Relaxed surfaces of Pt3Se6WTa3S8 (P-3)

Miller indices refer to the conventional cell with roughly a = 6.5 Å, c = 24.4 Å. A slab's termination, or an adsorbate's site, needn't be the most stable one. Unless it was free, the lattice is the bulk crystal's, which may come from another functional.

A (0001) slab (6 Pt, 16 S, 12 Se, 6 Ta and 2 W atoms), relaxed in RPBE:
42
Lattice="6.5478 0 0 -3.2739 5.6706 0 0 0 35.8876" pbc="T T F"
S 1.62 0.935 4.539
S 4.928 0.936 4.539
S 0 3.78 4.495
S 3.273 3.8 4.539
W 0 0 6.109
Ta 1.611 2.85 6.108
Ta -1.611 2.851 6.108
Ta 0.001 5.641 6.108
S 1.621 0.935 7.679
S 4.928 0.936 7.679
S 0 3.78 7.723
S 3.273 3.8 7.679
Se 4.365 0 12.695
Se 1.091 1.89 12.695
Se -2.182 3.78 12.695
Pt 0 0 14.003
Pt 3.274 1.89 14.003
Pt 0 3.78 14.003
Se 2.182 0 15.311
Se -1.091 1.89 15.311
Se 2.183 3.78 15.311
Se 4.365 0 20.576
Se 1.091 1.89 20.576
Se -2.183 3.781 20.576
Pt 0 0 21.885
Pt 3.274 1.89 21.884
Pt 0 3.78 21.885
Se 2.183 0 23.193
Se -1.092 1.89 23.193
Se 2.183 3.78 23.193
S 0.001 1.871 28.209
S 3.274 1.89 28.165
S -1.654 4.734 28.209
S 1.653 4.736 28.209
W 0 0 29.778
Ta 3.273 0.03 29.779
Ta 1.663 2.821 29.779
Ta 4.885 2.82 29.779
S 0.001 1.87 31.348
S -1.654 4.735 31.348
S 1.654 4.736 31.348
S 3.274 1.89 31.393

A (0001) slab with C added as an adsorbate (1 C, 6 Pt, 16 S, 12 Se, 6 Ta and 2 W atoms), relaxed in RPBE with the first 30 atoms held:
43
Lattice="6.5478 0 0 -3.2739 5.6706 0 0 0 35.8876" pbc="T T F"
S 0 3.78 3.245
S 1.62 0.935 3.289
S 4.928 0.936 3.289
S 3.273 3.8 3.289
W 0 0 4.859
Ta 1.611 2.85 4.858
Ta -1.611 2.851 4.858
Ta 0.001 5.641 4.858
S 1.621 0.935 6.429
S 4.928 0.936 6.429
S 3.273 3.8 6.429
S 0 3.78 6.473
Se 4.365 0 11.445
Se 1.091 1.89 11.445
Se -2.182 3.78 11.445
Pt 0 0 12.753
Pt 3.274 1.89 12.753
Pt 0 3.78 12.753
Se 2.182 0 14.061
Se -1.091 1.89 14.061
Se 2.183 3.78 14.061
Se 4.365 0 19.326
Se 1.091 1.89 19.326
Se -2.183 3.781 19.326
Pt 0 0 20.635
Pt 3.274 1.89 20.634
Pt 0 3.78 20.635
Se 2.183 0 21.943
Se -1.092 1.89 21.943
Se 2.183 3.78 21.943
S 3.225 1.911 26.816
S -1.754 4.698 26.847
S 1.656 4.698 26.847
S -0.049 1.842 26.884
Ta -0.049 5.654 28.281
W 6.499 0.015 28.491
Ta 1.56 2.792 28.468
Ta 4.89 2.792 28.468
S -0.049 1.858 30.063
S -1.654 4.743 30.13
S 1.556 4.743 30.13
S 3.225 1.811 30.157
C -0.049 5.667 30.436

A (0001) slab with C added as an adsorbate (1 C, 6 Pt, 16 S, 12 Se, 6 Ta and 2 W atoms), relaxed in RPBE with the first 30 atoms held:
43
Lattice="6.5478 0 0 -3.2739 5.6706 0 0 0 35.8876" pbc="T T F"
S 0 3.78 3.245
S 1.62 0.935 3.289
S 4.928 0.936 3.289
S 3.273 3.8 3.289
W 0 0 4.859
Ta 1.611 2.85 4.858
Ta -1.611 2.851 4.858
Ta 0.001 5.641 4.858
S 1.621 0.935 6.429
S 4.928 0.936 6.429
S 3.273 3.8 6.429
S 0 3.78 6.473
Se 4.365 0 11.445
Se 1.091 1.89 11.445
Se -2.182 3.78 11.445
Pt 0 0 12.753
Pt 3.274 1.89 12.753
Pt 0 3.78 12.753
Se 2.182 0 14.061
Se -1.091 1.89 14.061
Se 2.183 3.78 14.061
Se 4.365 0 19.326
Se 1.091 1.89 19.326
Se -2.183 3.781 19.326
Pt 0 0 20.635
Pt 3.274 1.89 20.634
Pt 0 3.78 20.635
Se 2.183 0 21.943
Se -1.092 1.89 21.943
Se 2.183 3.78 21.943
S 0.01 1.895 26.866
S 3.283 1.898 26.853
S -1.63 4.734 26.866
S 1.649 4.734 26.866
W 0.01 0.008 28.376
Ta 3.283 0.043 28.469
Ta 1.677 2.825 28.469
Ta 4.889 2.825 28.469
S 0.01 1.854 30.126
S 3.283 1.898 30.076
S -1.665 4.755 30.126
S 1.684 4.755 30.126
C 0.01 0.007 30.52

A (0001) slab with C added as an adsorbate (1 C, 6 Pt, 16 S, 12 Se, 6 Ta and 2 W atoms), relaxed in RPBE with the first 30 atoms held:
43
Lattice="6.5478 0 0 -3.2739 5.6706 0 0 0 35.8876" pbc="T T F"
S 0 3.78 3.245
S 1.62 0.935 3.289
S 4.928 0.936 3.289
S 3.273 3.8 3.289
W 0 0 4.859
Ta 1.611 2.85 4.858
Ta -1.611 2.851 4.858
Ta 0.001 5.641 4.858
S 1.621 0.935 6.429
S 4.928 0.936 6.429
S 3.273 3.8 6.429
S 0 3.78 6.473
Se 4.365 0 11.445
Se 1.091 1.89 11.445
Se -2.182 3.78 11.445
Pt 0 0 12.753
Pt 3.274 1.89 12.753
Pt 0 3.78 12.753
Se 2.182 0 14.061
Se -1.091 1.89 14.061
Se 2.183 3.78 14.061
Se 4.365 0 19.326
Se 1.091 1.89 19.326
Se -2.183 3.781 19.326
Pt 0 0 20.635
Pt 3.274 1.89 20.634
Pt 0 3.78 20.635
Se 2.183 0 21.943
Se -1.092 1.89 21.943
Se 2.183 3.78 21.943
S 3.231 1.92 26.829
S 1.608 4.935 26.751
S 0.007 1.885 26.884
S -1.704 4.71 26.867
Ta 1.653 3.117 28.339
Ta 4.872 2.804 28.395
W 3.244 5.631 28.487
Ta -0.071 5.658 28.461
C 1.559 1.318 29.375
S 0.032 1.822 30.143
S -1.718 4.464 30.11
S 1.588 4.813 30.061
S 3.099 1.866 30.164

A (0001) slab with CH3 added as an adsorbate (1 C, 3 H, 6 Pt, 16 S, 12 Se, 6 Ta and 2 W atoms), relaxed in RPBE with the first 30 atoms held:
46
Lattice="6.5478 0 0 -3.2739 5.6706 0 0 0 35.8876" pbc="T T F"
S 0 3.78 3.245
S 1.62 0.935 3.289
S 4.928 0.936 3.289
S 3.273 3.8 3.289
W 0 0 4.859
Ta 1.611 2.85 4.858
Ta -1.611 2.851 4.858
Ta 0.001 5.641 4.858
S 1.621 0.935 6.429
S 4.928 0.936 6.429
S 3.273 3.8 6.429
S 0 3.78 6.473
Se 4.365 0 11.445
Se 1.091 1.89 11.445
Se -2.182 3.78 11.445
Pt 0 0 12.753
Pt 3.274 1.89 12.753
Pt 0 3.78 12.753
Se 2.182 0 14.061
Se -1.091 1.89 14.061
Se 2.183 3.78 14.061
Se 4.365 0 19.326
Se 1.091 1.89 19.326
Se -2.183 3.781 19.326
Pt 0 0 20.635
Pt 3.274 1.89 20.634
Pt 0 3.78 20.635
Se 2.183 0 21.943
Se -1.092 1.89 21.943
Se 2.183 3.78 21.943
S -0.076 2.474 26.831
S 3.185 2.494 26.788
S 1.571 5.326 26.831
S -1.735 5.333 26.938
W -0.155 0.641 28.43
Ta 3.261 0.67 28.413
Ta -1.746 3.338 28.413
Ta 1.573 3.424 28.412
S -1.746 5.34 29.885
S -0.078 2.488 30.013
S 1.558 5.322 30.013
S 3.18 2.495 30.056
C -1.786 5.363 31.703
H 1.469 0.738 32.024
H -2.687 4.831 32.025
H -0.881 4.857 32.055

A (0001) slab (6 Pt, 16 S, 12 Se, 6 Ta and 2 W atoms), relaxed in RPBE with the first 30 atoms held:
42
Lattice="6.5478 0 0 -3.2739 5.6706 0 0 0 35.8876" pbc="T T F"
S 0 3.78 3.245
S 1.62 0.935 3.289
S 4.928 0.936 3.289
S 3.273 3.8 3.289
W 0 0 4.859
Ta 1.611 2.85 4.858
Ta -1.611 2.851 4.858
Ta 0.001 5.641 4.858
S 1.621 0.935 6.429
S 4.928 0.936 6.429
S 3.273 3.8 6.429
S 0 3.78 6.473
Se 4.365 0 11.445
Se 1.091 1.89 11.445
Se -2.182 3.78 11.445
Pt 0 0 12.753
Pt 3.274 1.89 12.753
Pt 0 3.78 12.753
Se 2.182 0 14.061
Se -1.091 1.89 14.061
Se 2.183 3.78 14.061
Se 4.365 0 19.326
Se 1.091 1.89 19.326
Se -2.183 3.781 19.326
Pt 0 0 20.635
Pt 3.274 1.89 20.634
Pt 0 3.78 20.635
Se 2.183 0 21.943
Se -1.092 1.89 21.943
Se 2.183 3.78 21.943
S 3.187 2.491 26.815
S -0.087 2.473 26.863
S -1.74 5.336 26.865
S 1.566 5.335 26.865
W -0.087 0.603 28.433
Ta 3.187 0.635 28.434
Ta -1.752 3.418 28.434
Ta 1.578 3.418 28.433
S -0.087 2.473 30.003
S -1.74 5.336 30.001
S 1.567 5.336 30.001
S 3.187 2.491 30.051
